Relaxed structures from a DFT study of a free-standing (110) film of 4 cation layers cut from rutile (P42/mnm) SnO2; at +2% biaxial strain, bare

They can include metastable forms, forms that only their symmetry keeps from distorting, and reference structures, such as a clean host or a free molecule. Many lattices were held, and may come from another functional. Learned potentials proposed many of the starting structures, and made any amorphous part.

A bulk crystal (SnO2), relaxed in r2SCAN+rVV10 with the lattice of the film's plane held:
{"group": "Cmmm", "cell": {"a": 6.664, "b": 6.849, "c": 3.265}, "sites": [["O", "4g", 0.1929, 0.5, 0], ["O", "4j", 0, 0.1936, 0.5], ["Sn", "2a", 0, 0, 0], ["Sn", "2c", 0, 0.5, 0.5]]}

A film (16 O and 8 Sn atoms), relaxed in r2SCAN+rVV10:
24
Lattice="3.2646 0 0 0 6.8488 0 0 0 26.7" pbc="T T F"
O 3.263 3.42 6.983
Sn 1.631 3.421 8.129
O 1.631 1.26 8.22
O 1.631 5.582 8.22
Sn 3.263 6.845 8.482
O 3.263 3.422 9.564
O 3.264 6.847 10.471
Sn 3.264 3.423 11.581
O 1.631 2.084 11.673
O 1.631 4.763 11.672
Sn 1.631 6.848 11.795
O 3.264 0 13.048
O 3.264 3.425 13.652
Sn 1.632 3.425 14.905
O 1.632 1.34 15.027
O 1.632 5.51 15.028
Sn 3.264 0.001 15.119
O 3.264 3.426 16.229
O 3.264 0.003 17.136
Sn 3.264 3.428 18.218
O 1.632 2.165 18.479
O 1.632 4.692 18.48
Sn 1.632 0.004 18.571
O 3.264 0.005 19.717
